Relaxed structures from a DFT study of an O vacancy near the interface of SiO2 on 4H-SiC(1-100)

They can include metastable forms and reference structures, such as a clean host or a free molecule. Learned potentials proposed many of the starting structures, and made any amorphous part.

A periodic cell (C80H4O68Si112, charge +1, net moment 1 μB), relaxed in r2SCAN:
264
Lattice="12.3112 0 0 0 10.0772 0 -0.1149 0.7693 25.09" pbc="T T T"
C 1.471 7.188 0.235
H 3.026 10.019 0.178
Si 7.621 5.134 0.296
Si 10.73 5.142 0.338
Si 1.51 5.304 0.3
C 7.681 7.046 0.298
C 10.677 7.029 0.318
C 4.572 7.227 0.304
Si 4.582 5.329 0.37
Si 3.055 2.817 1.089
C -0.005 4.544 1.135
Si 12.244 7.763 1.14
Si 6.102 2.66 1.16
Si 12.302 2.658 1.151
C 6.106 4.549 1.177
C 9.169 4.538 1.179
C 3.023 4.687 1.223
Si 3.018 7.782 1.188
Si 6.134 7.773 1.171
Si 9.186 7.752 1.219
C 3.032 9.645 1.212
C 6.167 9.65 1.189
C 9.193 9.65 1.193
C 12.231 9.644 1.189
Si 9.196 2.695 1.255
Si 1.493 0.211 2.045
Si 4.585 0.208 2.039
C 1.544 2.104 2.004
C 4.546 2.104 2.01
Si 7.67 0.189 2.112
Si 10.727 0.186 2.108
C 7.644 2.079 2.088
C 10.759 2.081 2.082
Si 12.284 5.206 2.938
C 6.138 7.11 2.935
C 12.265 7.108 2.916
Si 6.123 5.21 2.958
Si 9.19 5.213 2.957
Si 3.039 5.26 2.986
C 3.033 7.146 2.958
C 9.2 7.11 2.97
Si 1.521 2.715 3.812
Si 4.569 2.714 3.812
Si 10.753 2.706 3.848
C 4.579 4.602 3.844
C 10.743 4.593 3.831
Si 10.745 7.735 3.845
Si 1.492 7.756 3.832
Si 4.59 7.757 3.825
C 1.496 9.645 3.824
C 4.593 9.646 3.819
Si 7.659 2.707 3.853
C 1.503 4.602 3.855
C 7.664 4.593 3.855
Si 7.665 7.738 3.852
C 7.672 9.626 3.867
C 10.741 9.624 3.863
Si 3.045 0.19 4.709
Si 6.125 0.191 4.723
Si 9.211 0.185 4.749
Si 12.284 0.191 4.732
C -0.018 2.087 4.717
C 3.043 2.086 4.709
C 6.113 2.085 4.705
C 9.211 2.082 4.732
Si 1.505 5.232 5.632
Si 4.59 5.231 5.616
Si 7.673 5.229 5.626
Si 10.749 5.229 5.615
C 1.506 7.127 5.617
C 4.596 7.128 5.604
C 7.677 7.121 5.623
C 10.754 7.12 5.62
Si -0.023 2.712 6.496
Si 3.046 2.711 6.485
Si 6.128 2.71 6.476
Si 9.219 2.711 6.508
C 3.053 4.601 6.516
C 6.126 4.597 6.493
C 9.22 4.599 6.51
C 12.276 4.6 6.519
Si -0.026 7.749 6.516
Si 3.057 7.748 6.498
Si 9.218 7.749 6.51
Si 6.138 7.75 6.495
C -0.022 9.636 6.507
C 3.051 9.636 6.488
C 6.136 9.637 6.494
C 9.223 9.637 6.518
C 4.592 2.084 7.345
C 1.506 2.085 7.376
C 7.671 2.087 7.368
C 10.762 2.093 7.41
Si 1.517 10.268 7.384
Si 4.594 10.265 7.366
Si 7.678 10.27 7.38
Si 10.763 10.273 7.405
Si -0.036 5.231 8.301
Si 3.064 5.228 8.302
Si 6.133 5.23 8.26
Si 9.223 5.234 8.288
C -0.023 7.124 8.302
C 3.071 7.122 8.286
C 6.155 7.122 8.264
C 9.227 7.127 8.287
Si 1.504 2.704 9.146
Si 4.604 2.711 9.1
Si 7.674 2.716 9.137
C 7.668 4.602 9.126
C 4.609 9.622 9.134
Si 10.768 2.721 9.199
C 1.504 4.593 9.171
C 4.62 4.6 9.194
C 10.743 4.611 9.234
Si 1.528 7.748 9.167
Si 4.633 7.738 9.157
Si 7.688 7.754 9.162
Si 10.749 7.756 9.194
C 1.523 9.634 9.163
C 7.692 9.64 9.151
C 10.778 9.645 9.184
C 3.067 2.053 9.943
C 6.121 2.079 9.982
C 9.211 2.088 10.031
Si 3.078 10.232 10.023
Si 6.142 10.271 10.002
Si 9.232 10.283 10.037
C 0.003 2.103 10.126
Si 0.007 10.277 10.085
Si 1.508 5.239 10.935
Si 7.663 5.242 10.875
C 1.54 7.129 10.948
C 4.682 7.118 10.948
C 7.698 7.139 10.95
Si 4.665 5.226 11.009
Si 10.738 5.266 11.036
C 10.739 7.158 11.003
Si 3.061 2.706 11.642
Si 6.084 2.688 11.736
Si 9.23 2.697 11.801
C 3.054 4.59 11.775
C 9.143 4.574 11.805
Si 3.129 7.699 11.792
Si -0.003 7.768 11.819
Si 6.192 7.806 11.84
C 3.101 9.572 11.812
C 6.16 9.679 11.769
C 9.244 9.698 11.818
Si 0.009 2.76 11.942
C 6.225 4.561 11.903
C -0.023 4.654 11.941
Si 9.201 7.823 11.863
C 0.029 9.632 11.88
C 4.539 2.094 12.631
C 7.629 2.126 12.634
Si 7.677 10.345 12.648
C 1.636 2.064 12.679
C 10.755 2.083 12.722
Si 1.61 10.243 12.706
Si 4.621 10.279 12.67
Si 10.795 10.289 12.729
O 8.724 4.938 13.187
O 3.292 6.921 13.246
O -0.054 7.109 13.329
Si 3.007 5.33 13.482
O 6.409 7.497 13.481
O 9.007 7.571 13.499
Si 7.185 4.435 13.572
Si 0.103 5.508 13.613
H 10.676 2.452 13.754
O 7.344 2.816 13.906
O 2.144 2.532 13.989
H 4.669 9.81 14.071
Si 3.792 2.769 14.175
O 1.573 5.253 14.227
O 7.649 9.751 14.168
Si 7.693 8.125 14.3
O 10.898 9.728 14.265
O 1.832 9.819 14.269
O 4.016 4.402 14.38
O 11.373 5.06 14.775
O 6.738 5.052 14.978
O 4.242 2.058 15.542
O 3.01 7.809 15.684
Si 1.947 9.034 15.671
Si 11.377 9.323 15.736
O 7.752 7.923 15.911
O 0.436 8.494 15.922
Si 11.285 4.733 16.344
O 11.598 0.636 16.547
O 10.856 3.155 16.521
Si 6.162 5.115 16.483
O 5.166 6.386 16.523
O 10.24 8.494 16.491
Si 4.088 7.51 16.864
O 2.402 10.036 16.884
Si 4.214 2.753 17.001
O 10.117 5.59 17.041
O 5.459 3.775 17.077
O 0.422 4.892 17.085
Si 8.745 8.504 17.066
O 2.871 3.653 17.157
O 4.763 8.964 17.24
Si 11.59 1.988 17.332
O 7.443 5.29 17.437
O 8.453 10.122 17.47
O 0.689 2.451 17.918
Si 1.46 3.908 17.863
Si 3.699 10.04 17.889
O 4.247 1.489 18.041
Si 8.845 5.772 18.027
O 3.206 7.036 18.145
O 8.705 7.395 18.272
Si 8.962 0.913 18.74
O 10.629 1.673 18.728
O 8.146 2.232 19.235
O 9.114 4.781 19.308
O 3.312 9.377 19.336
O 1.749 4.45 19.358
Si 2.956 7.788 19.557
O 9.335 9.811 19.73
O 1.404 7.681 19.972
Si 8.676 3.509 20.22
Si 11.169 1.976 20.425
O 0.076 2.956 20.536
O 3.862 6.995 20.624
O 11.186 7.967 20.601
Si 1.004 4.271 20.783
Si 10.349 9.317 20.89
O 9.897 2.749 20.976
O 11.397 10.583 21.01
O 0.178 5.639 21.099
Si 0.287 7.272 21.057
O 7.853 4.075 21.475
O 6.201 5.92 21.452
Si 4.75 6.486 21.863
O 1.988 3.817 21.972
O 9.285 9.146 22.062
O 8.746 6.594 22.165
Si 7.542 5.482 22.251
O 0.653 7.874 22.5
O 3.949 5.312 22.662
O 5.136 7.798 22.707
Si 9.016 7.936 23.077
O 2.906 9.015 23.184
Si 2.68 4.484 23.279
Si 1.371 8.775 23.635
O 0.697 10.273 23.647
Si 4.424 8.819 23.718
O 5.126 10.296 23.659
O 7.673 0.909 23.87
O 10.49 0.878 23.89
O 7.341 5.316 23.852
O 1.579 5.526 23.858
H 10.604 5.481 24.01
O 10.384 8.047 23.969
O 7.7 8.245 23.985
O 3 3.413 24.491
Si 11.975 1.042 24.57
Si 6.192 1.054 24.562
Si 9.078 1.217 24.625
O -0.072 2.66 24.751
O 5.936 2.666 24.767
O 9.098 2.838 24.836

A periodic cell (C80H4O68Si112, charge +1, net moment 1 μB), relaxed in r2SCAN:
264
Lattice="12.3112 0 0 0 10.0772 0 -0.1149 0.7693 25.09" pbc="T T T"
Si 7.647 5.173 0.246
Si 4.547 5.389 0.242
C 7.695 7.088 0.233
C 10.671 7.069 0.241
C 1.473 7.219 0.198
C 4.576 7.253 0.222
H 3.025 10.057 0.151
Si 10.718 5.179 0.293
Si 1.459 5.341 0.285
C 6.06 4.597 1.043
Si 6.096 2.7 1.123
Si 12.293 2.688 1.128
Si 3.055 2.83 1.093
C 12.284 4.578 1.122
C 3.04 4.724 1.126
Si 3.012 7.81 1.146
Si 6.151 7.806 1.116
Si 12.235 7.799 1.096
C 6.166 9.684 1.149
Si 9.197 2.728 1.227
C 9.167 4.574 1.156
Si 9.192 7.788 1.169
C 3.037 9.672 1.181
C 9.192 9.685 1.163
C 12.232 9.677 1.162
Si 1.492 0.233 2.023
Si 4.59 0.234 2.015
C 1.541 2.133 1.983
C 4.551 2.132 1.988
Si 7.67 0.22 2.084
Si 10.726 0.215 2.084
C 7.636 2.117 2.052
C 10.756 2.111 2.059
Si 6.105 5.247 2.896
Si 9.192 5.245 2.926
Si 12.272 5.236 2.915
Si 3.045 5.29 2.934
C 6.136 7.142 2.881
C 9.203 7.14 2.925
C 12.261 7.137 2.875
C 3.038 7.172 2.912
Si 1.52 2.737 3.794
Si 4.571 2.735 3.794
Si 7.655 2.731 3.824
Si 10.751 2.731 3.828
C 1.51 4.628 3.801
C 4.577 4.627 3.793
C 7.647 4.62 3.793
C 10.738 4.619 3.808
Si 1.491 7.779 3.8
Si 4.591 7.783 3.794
Si 7.669 7.764 3.816
Si 10.744 7.762 3.816
C 10.741 9.65 3.838
C 1.498 9.668 3.798
C 4.594 9.67 3.792
C 7.67 9.652 3.837
Si 3.046 0.21 4.692
Si 6.126 0.212 4.705
Si 9.21 0.207 4.729
Si 12.284 0.211 4.715
C -0.018 2.109 4.694
C 3.044 2.107 4.685
C 6.114 2.107 4.68
C 9.207 2.105 4.704
Si 7.666 5.249 5.588
Si 10.749 5.248 5.593
Si 1.51 5.25 5.599
Si 4.59 5.25 5.584
C 1.508 7.145 5.581
C 4.598 7.146 5.568
C 7.678 7.141 5.584
C 10.756 7.139 5.589
Si -0.021 2.727 6.48
Si 3.047 2.725 6.47
Si 6.129 2.724 6.459
Si 9.218 2.726 6.489
C -0.029 4.616 6.486
C 3.055 4.616 6.481
C 6.125 4.612 6.457
C 9.215 4.615 6.473
Si -0.024 7.763 6.495
Si 3.058 7.763 6.475
Si 6.14 7.766 6.471
Si 9.221 7.764 6.486
C -0.019 9.652 6.487
C 3.052 9.651 6.467
C 6.137 9.653 6.472
C 9.225 9.653 6.495
C 4.593 2.096 7.325
C 7.671 2.099 7.347
C 1.508 2.097 7.358
C 10.763 2.106 7.387
Si 1.518 10.279 7.377
Si 4.595 10.277 7.355
Si 7.682 10.282 7.368
Si 10.766 10.284 7.395
Si 6.135 5.239 8.235
C 6.158 7.132 8.235
Si -0.029 5.24 8.28
Si 3.067 5.237 8.28
Si 9.225 5.243 8.263
C -0.018 7.133 8.277
C 3.073 7.131 8.258
C 9.231 7.137 8.258
Si 1.507 2.709 9.139
Si 4.605 2.716 9.089
Si 7.677 2.72 9.124
C 1.509 4.599 9.15
C 7.671 4.608 9.095
Si 4.635 7.743 9.139
Si 7.693 7.761 9.143
C 4.61 9.628 9.121
C 7.698 9.647 9.136
Si 10.772 2.725 9.187
C 4.622 4.605 9.165
C 10.747 4.617 9.204
Si 1.533 7.753 9.156
Si 10.755 7.761 9.179
C 1.525 9.64 9.155
C 10.784 9.651 9.174
C 3.07 2.056 9.933
C 6.124 2.082 9.964
C 9.215 2.091 10.013
Si 3.079 10.235 10.025
Si 6.147 10.274 9.993
Si 9.24 10.285 10.04
C 0.006 2.106 10.115
Si 0.011 10.279 10.096
Si 7.669 5.242 10.85
Si 1.514 5.239 10.924
C 1.548 7.13 10.934
C 4.686 7.116 10.924
C 7.706 7.141 10.922
Si 4.671 5.223 10.989
Si 10.747 5.263 11.018
C 10.745 7.157 10.983
Si 3.063 2.696 11.644
Si 6.088 2.681 11.727
Si 9.235 2.692 11.789
C 3.062 4.586 11.759
C 9.149 4.569 11.774
Si 3.139 7.698 11.786
Si 0 7.767 11.815
Si 6.199 7.803 11.818
C 3.106 9.569 11.814
C 6.167 9.677 11.755
C 9.256 9.698 11.824
Si 0.015 2.754 11.941
C -0.015 4.65 11.924
C 6.233 4.556 11.872
Si 9.208 7.823 11.853
C 0.033 9.629 11.899
C 4.544 2.089 12.627
C 7.633 2.115 12.623
C 1.64 2.04 12.692
C 10.757 2.089 12.713
Si 4.631 10.273 12.667
Si 7.683 10.329 12.658
Si 1.621 10.207 12.759
Si 10.803 10.294 12.774
O 8.732 4.937 13.151
O 3.315 6.926 13.242
O -0.051 7.101 13.315
O 6.412 7.474 13.443
Si 7.195 4.437 13.543
Si 3.028 5.331 13.471
O 9.011 7.555 13.479
Si 0.113 5.501 13.609
H 10.68 2.473 13.741
O 7.346 2.82 13.884
O 2.148 2.534 13.986
H 4.687 9.8 14.065
Si 3.795 2.764 14.18
O 1.593 5.253 14.197
O 7.644 9.71 14.168
Si 7.69 8.079 14.298
O 1.87 9.709 14.306
O 10.921 9.812 14.332
O 4.031 4.395 14.362
O 11.414 5.045 14.781
O 6.73 5.072 14.923
O 4.208 2.038 15.545
Si 1.898 8.939 15.745
O 2.91 7.651 15.837
Si 11.305 9.398 15.849
O 7.705 7.801 15.887
O 0.348 8.504 15.973
Si 11.412 4.715 16.364
Si 6.244 5.044 16.463
O 10.072 8.631 16.514
O 11.031 3.15 16.559
O 5.18 6.266 16.574
O 11.586 0.635 16.731
Si 4.1 7.389 16.934
Si 4.315 2.72 17.009
O 5.643 3.634 17.009
O 0.583 4.93 17.039
O 2.409 9.923 16.957
O 10.261 5.593 17.073
Si 8.594 8.434 17.119
O 4.769 8.866 17.216
O 3.129 3.804 17.253
O 7.572 5.193 17.341
Si 11.79 2.029 17.447
O 1.039 2.419 17.603
O 7.96 9.85 17.667
Si 1.62 3.919 17.793
Si 3.75 9.961 17.9
O 4.294 1.419 18.016
Si 8.941 5.686 18.007
O 3.386 6.916 18.328
O 8.698 7.284 18.283
O 11.232 2.057 18.955
Si 8.151 10.584 19.144
O 8.183 2.17 19.344
O 1.724 4.366 19.347
O 9.183 4.708 19.286
O 3.467 9.303 19.396
O 9.61 9.93 19.515
Si 3.028 7.744 19.663
O 1.45 7.733 19.958
Si 8.792 3.434 20.224
Si 11.376 2.086 20.558
O 11.242 8.021 20.588
Si 1.157 4.328 20.843
Si 10.435 9.421 20.799
O 3.714 6.901 20.917
Si 0.324 7.313 21.03
O 10.042 2.838 21.063
O 0.318 2.968 21.077
O 0.287 5.681 21.115
O 11.469 10.642 21.13
O 7.897 4.086 21.427
O 6.082 5.797 21.63
O 2.458 4.21 21.867
O 9.284 9.184 21.917
Si 4.783 6.6 22.066
O 8.674 6.651 22.088
Si 7.575 5.446 22.225
O 0.69 7.898 22.489
O 5.263 7.996 22.669
Si 9.014 8.003 22.967
O 2.922 9.055 23.142
Si 2.708 4.579 23.398
O 4.078 5.695 23.46
Si 1.381 8.822 23.599
O 0.734 10.323 23.644
O 5.087 10.429 23.643
Si 4.436 8.945 23.68
O 7.675 0.958 23.841
O 7.433 5.299 23.837
O 10.497 0.897 23.875
O 1.461 5.479 23.864
O 10.378 8.075 23.887
O 7.724 8.311 23.931
H 10.6 5.494 23.975
Si 6.203 1.122 24.534
Si 11.981 1.08 24.539
O 3.009 3.412 24.493
Si 9.086 1.253 24.593
O -0.069 2.698 24.73
O 5.937 2.728 24.73
O 9.108 2.873 24.81

A periodic cell (C80H4O68Si112, charge -1, net moment 1 μB), relaxed in r2SCAN:
264
Lattice="12.3112 0 0 0 10.0772 0 -0.1149 0.7693 25.09" pbc="T T T"
Si 7.618 5.153 0.207
Si 4.523 5.278 0.191
C 7.724 7.063 0.231
C 1.475 7.176 0.229
C 4.578 7.183 0.197
H 3.028 10.015 0.169
Si 10.728 5.147 0.324
Si 1.473 5.289 0.309
C 10.709 7.04 0.322
Si 6.084 2.683 1.133
Si 3.019 2.78 1.12
C 9.152 4.543 1.146
C 6.066 4.568 1.072
Si 3.037 7.758 1.132
Si 6.138 7.762 1.074
Si 12.259 7.757 1.149
Si 9.179 2.699 1.228
Si 12.286 2.651 1.15
C 12.283 4.538 1.16
C 3.023 4.67 1.193
Si 9.195 7.755 1.19
C 3.031 9.628 1.198
C 6.156 9.648 1.162
C 12.225 9.637 1.186
C 9.183 9.652 1.176
Si 1.488 0.194 2.034
Si 4.584 0.199 2.017
C 1.517 2.087 2.03
C 4.541 2.097 2.009
Si 7.656 0.186 2.082
Si 10.715 0.184 2.087
C 7.626 2.083 2.066
C 10.738 2.079 2.073
Si 3.037 5.25 2.949
Si 6.103 5.213 2.882
Si 9.18 5.213 2.919
Si 12.273 5.201 2.936
C 3.04 7.137 2.925
C 6.138 7.113 2.873
C 9.203 7.109 2.948
C 12.272 7.103 2.923
Si 1.506 2.707 3.811
Si 4.564 2.709 3.796
Si 7.646 2.706 3.825
Si 10.739 2.703 3.832
C 1.501 4.597 3.84
C 4.577 4.599 3.812
C 7.642 4.593 3.807
C 10.726 4.591 3.82
Si 1.501 7.747 3.815
Si 7.659 7.735 3.811
Si 10.742 7.733 3.828
Si 4.593 7.751 3.785
C 1.493 9.636 3.818
C 4.589 9.64 3.804
C 7.664 9.624 3.845
C 10.732 9.622 3.85
Si 3.042 0.184 4.694
Si 6.119 0.187 4.703
Si 9.2 0.182 4.729
Si 12.276 0.185 4.717
C 3.037 2.081 4.7
C 6.107 2.081 4.691
C 9.196 2.08 4.716
C 12.278 2.083 4.712
Si 1.502 5.228 5.612
Si 4.586 5.228 5.584
Si 7.659 5.227 5.585
Si 10.737 5.226 5.595
C 1.506 7.123 5.604
C 4.595 7.125 5.576
C 7.669 7.12 5.591
C 10.747 7.118 5.606
Si 3.04 2.707 6.47
Si 6.122 2.706 6.458
Si 9.207 2.708 6.489
Si 12.276 2.709 6.483
C 3.05 4.598 6.495
C 6.12 4.594 6.467
C 9.205 4.597 6.484
C 12.268 4.598 6.5
Si 3.056 7.744 6.479
Si 6.133 7.747 6.471
Si 9.209 7.746 6.488
Si 12.28 7.745 6.499
C -0.03 9.633 6.495
C 3.046 9.633 6.476
C 6.13 9.635 6.478
C 9.213 9.634 6.502
C 4.587 2.081 7.329
C 1.497 2.083 7.361
C 7.663 2.083 7.354
C 10.75 2.091 7.396
Si 1.508 10.265 7.372
Si 4.589 10.262 7.352
Si 7.671 10.267 7.369
Si 10.752 10.269 7.393
Si 6.127 5.228 8.235
C 6.149 7.121 8.242
Si 3.058 5.226 8.282
Si 9.213 5.232 8.264
Si 12.267 5.229 8.282
C -0.031 7.123 8.286
C 3.066 7.121 8.268
C 9.218 7.126 8.266
Si 1.493 2.702 9.132
Si 4.597 2.709 9.084
Si 7.667 2.712 9.123
C 7.66 4.6 9.101
Si 4.629 7.737 9.14
Si 7.681 7.753 9.149
C 4.602 9.621 9.12
C 7.686 9.639 9.142
Si 10.757 2.718 9.186
C 1.496 4.593 9.152
C 4.614 4.598 9.169
C 10.734 4.609 9.212
Si 1.521 7.747 9.153
Si 10.739 7.753 9.182
C 1.51 9.634 9.152
C 10.766 9.643 9.174
C 3.059 2.053 9.921
C 6.114 2.077 9.964
C 9.202 2.085 10.02
Si 3.068 10.233 10.01
Si 6.135 10.269 9.995
Si 9.225 10.279 10.043
C -0.008 2.103 10.111
Si -0.01 10.275 10.084
Si 1.497 5.24 10.921
Si 7.657 5.241 10.851
C 1.532 7.132 10.931
C 4.678 7.12 10.926
C 7.693 7.139 10.931
Si 4.66 5.226 10.985
Si 10.732 5.264 11.02
C 10.727 7.157 10.989
Si 3.05 2.705 11.623
Si 6.077 2.685 11.722
C 3.047 4.594 11.746
Si 9.221 2.692 11.793
C 9.135 4.569 11.775
Si 3.124 7.705 11.772
Si -0.015 7.77 11.811
Si 6.189 7.807 11.832
C 3.09 9.576 11.793
C 6.151 9.681 11.76
C 9.238 9.701 11.829
Si -0.002 2.761 11.932
C 6.22 4.559 11.869
C -0.031 4.656 11.928
Si 9.191 7.824 11.866
C 0.006 9.633 11.879
C 4.528 2.096 12.604
C 7.617 2.122 12.629
C 1.626 2.058 12.66
C 10.746 2.093 12.713
Si 1.592 10.229 12.704
Si 4.608 10.282 12.658
Si 7.666 10.333 12.667
Si 10.785 10.296 12.78
O 8.718 4.942 13.149
O 3.301 6.933 13.222
O -0.059 7.109 13.311
Si 7.178 4.453 13.545
Si 3.011 5.343 13.454
O 6.406 7.494 13.456
O 8.997 7.563 13.491
Si 0.097 5.512 13.619
H 10.674 2.476 13.741
O 7.325 2.834 13.886
O 2.138 2.538 13.958
Si 3.784 2.784 14.149
H 4.648 9.817 14.059
O 1.583 5.26 14.191
O 1.789 9.744 14.236
O 7.632 9.721 14.175
O 4.029 4.414 14.324
Si 7.684 8.091 14.332
O 10.891 9.819 14.334
O 11.405 5.076 14.797
O 6.712 5.122 14.902
O 4.222 2.094 15.512
O 2.902 7.754 15.706
Si 1.855 9.003 15.679
O 7.708 7.817 15.912
O 0.324 8.524 15.948
Si 11.273 9.415 15.866
Si 11.379 4.722 16.384
Si 6.206 5.154 16.444
O 11.037 3.144 16.514
O 5.152 6.388 16.504
O 10.044 8.658 16.534
O 11.598 0.653 16.724
Si 4.059 7.516 16.845
O 2.374 10.068 16.795
Si 4.272 2.833 16.96
O 5.581 3.757 16.971
O 0.526 4.963 17.094
O 10.201 5.559 17.075
O 4.717 9.002 17.114
O 3.057 3.889 17.151
Si 8.572 8.453 17.191
O 7.523 5.268 17.328
Si 11.775 2.047 17.453
O 1.02 2.455 17.624
Si 1.595 3.959 17.821
O 7.904 9.812 17.761
Si 3.688 10.109 17.778
O 4.242 1.552 17.958
Si 8.898 5.67 18.044
O 3.246 7.092 18.176
O 8.722 7.27 18.315
O 11.19 2.095 18.94
O 3.301 9.524 19.236
O 9.103 4.647 19.28
O 1.793 4.362 19.371
Si 7.987 10.431 19.362
O 8.113 2.095 19.483
O 9.581 9.892 19.548
Si 3.173 7.925 19.576
O 1.704 7.688 20.171
Si 8.728 3.385 20.278
Si 11.366 2.111 20.547
O 4.346 7.397 20.51
O 11.411 8.058 20.47
Si 10.515 9.402 20.75
Si 1.214 4.321 20.88
O 0.328 2.979 21.041
O 10.047 2.858 21.081
O 0.331 5.676 21.101
Si 0.425 7.306 21.051
Si 5.885 7.811 21.053
O 11.512 10.661 21.083
O 6.592 6.312 21.311
O 7.901 4.107 21.494
O 2.469 4.173 21.936
O 9.48 9.109 21.959
Si 7.711 5.568 22.176
O 9.062 6.523 22.279
O 0.624 7.863 22.55
O 5.45 8.123 22.641
Si 9.229 7.957 23.032
O 2.921 8.958 23.126
Si 2.755 4.511 23.486
Si 1.39 8.77 23.619
Si 4.465 8.864 23.618
O 0.747 10.284 23.678
O 4.977 10.433 23.722
O 4.101 5.41 23.78
O 7.356 5.38 23.772
O 7.637 0.915 23.862
O 10.485 0.874 23.893
O 1.459 5.411 23.907
H 10.644 5.482 24.006
O 10.554 8.121 23.99
O 7.907 8.285 23.95
Si 6.154 1.093 24.541
Si 11.975 1.034 24.553
Si 9.059 1.212 24.594
O 2.853 3.258 24.566
O -0.095 2.653 24.764
O 5.925 2.703 24.752
O 9.081 2.832 24.82
